Relaxed structures: P63/mmc Tl(10-10) on I4/mmm In(101)

5 cells of Tl(10-10) on 10 of In(101), with [2-423] along [3-1-3]; the film is strained by +0.6% and −2.1% in the plane and +1.3% along its normal. The learned potential PET-MAD placed the film on the substrate, for up to three pairs of terminations. DFT then relaxed up to 6 Å on each side of the interface, with the rest of the substrate held and the rest of the film rigid, and the same atoms of each slab alone.

The interface (In50Tl40), relaxed in r2SCAN+rVV10:
90
Lattice="1.6535 8.6457 0 -9.921 5.7638 0 0 0 38.4" pbc="T T F"
In -1.654 1.05 7.558
In -6.614 3.932 7.558
In -3.307 3.932 7.558
In 0 3.932 7.558
In -8.268 6.814 7.558
In -4.961 6.814 7.558
In -1.653 6.814 7.558
In -6.614 9.696 7.558
In -3.307 9.696 7.558
In -8.268 12.578 7.558
In 0 0.064 10.266
In -4.96 2.946 10.266
In -1.653 2.946 10.266
In -6.614 5.828 10.266
In -3.307 5.828 10.266
In 0 5.828 10.266
In -8.267 8.71 10.266
In -4.96 8.71 10.266
In -1.653 8.71 10.266
In -6.614 11.591 10.266
In -3.307 1.969 12.897
In 0 1.969 12.897
In -8.268 4.851 12.897
In -4.96 4.851 12.897
In -1.654 4.851 12.897
In -6.614 7.733 12.897
In -3.307 7.733 12.897
In 0 7.733 12.897
In -8.268 10.615 12.897
In -4.96 10.615 12.897
In -1.606 1.042 15.606
In -3.284 3.901 15.599
In 0.007 3.87 15.647
In -8.267 6.649 15.567
In -4.962 6.763 15.633
In -1.571 6.802 15.572
In -6.577 9.58 15.642
In -3.347 9.66 15.615
In -8.267 12.419 15.62
In -6.565 3.889 15.691
In -3.073 5.951 18.163
In -8.222 8.353 18.181
In -1.541 8.858 18.18
In -6.521 11.384 18.296
In -8.206 14.123 18.321
In -4.76 2.986 18.367
In -1.589 2.978 18.465
In -6.488 5.707 18.531
In 0.132 5.597 18.596
In -4.823 8.648 18.557
Tl -0.194 1.424 20.889
Tl -1.248 7.657 20.934
Tl -7.496 9.526 20.917
Tl -3.937 5.404 21.014
Tl -4.895 11.784 20.992
Tl -3.38 2.207 21.507
Tl -0.771 4.528 21.64
Tl -8.023 12.669 21.591
Tl -7.022 6.349 21.68
Tl -4.368 8.605 21.703
Tl 0.081 8.909 23.831
Tl -5.22 4.254 23.879
Tl -2.554 6.583 23.875
Tl -8.874 8.322 23.866
Tl -6.22 10.598 23.875
Tl -2.083 3.424 24.74
Tl -8.328 5.164 24.738
Tl 0.602 5.751 24.736
Tl -5.682 7.456 24.741
Tl -3.038 9.771 24.735
Tl -0.357 1.304 26.741
Tl -3.994 5.339 26.741
Tl -1.349 7.644 26.741
Tl -7.632 9.373 26.741
Tl -4.987 11.679 26.741
Tl -3.486 2.178 27.749
Tl -0.84 4.483 27.749
Tl -7.123 6.212 27.749
Tl -4.478 8.518 27.749
Tl -8.115 12.552 27.749
Tl -5.314 4.181 29.803
Tl -2.669 6.487 29.803
Tl -8.952 8.216 29.803
Tl -0.023 8.792 29.803
Tl -6.306 10.521 29.803
Tl -2.167 3.32 30.803
Tl -8.45 5.049 30.803
Tl 0.478 5.626 30.803
Tl -5.805 7.355 30.803
Tl -3.159 9.66 30.803

The strained slab of P63/mmc Tl(10-10) alone (Tl40), relaxed in r2SCAN+rVV10:
40
Lattice="1.6535 8.6457 0 -9.921 5.7638 0 0 0 24" pbc="T T F"
Tl 0.05 1.646 7.097
Tl -3.59 5.684 7.098
Tl -0.946 7.99 7.098
Tl -7.223 9.714 7.098
Tl -4.578 12.02 7.098
Tl -3.066 2.521 8.047
Tl -0.423 4.825 8.044
Tl -6.71 6.55 8.049
Tl -4.062 8.858 8.05
Tl -7.702 12.89 8.045
Tl -4.953 4.482 10.092
Tl -2.308 6.786 10.091
Tl -8.592 8.518 10.09
Tl 0.338 9.092 10.09
Tl -5.946 10.824 10.091
Tl -1.771 3.663 11.025
Tl -8.056 5.393 11.027
Tl 0.873 5.969 11.026
Tl -5.41 7.698 11.026
Tl -2.763 10.003 11.025
Tl -0.336 1.313 13.009
Tl -3.973 5.348 13.009
Tl -1.328 7.653 13.009
Tl -7.611 9.382 13.009
Tl -4.965 11.688 13.009
Tl -3.464 2.186 14.018
Tl -0.819 4.492 14.018
Tl -7.102 6.221 14.018
Tl -4.456 8.527 14.018
Tl -8.094 12.561 14.018
Tl -5.293 4.19 16.071
Tl -2.647 6.496 16.071
Tl -8.931 8.225 16.071
Tl -0.002 8.801 16.071
Tl -6.285 10.53 16.071
Tl -2.146 3.329 17.072
Tl -8.429 5.058 17.072
Tl 0.5 5.634 17.072
Tl -5.784 7.364 17.072
Tl -3.138 9.669 17.072
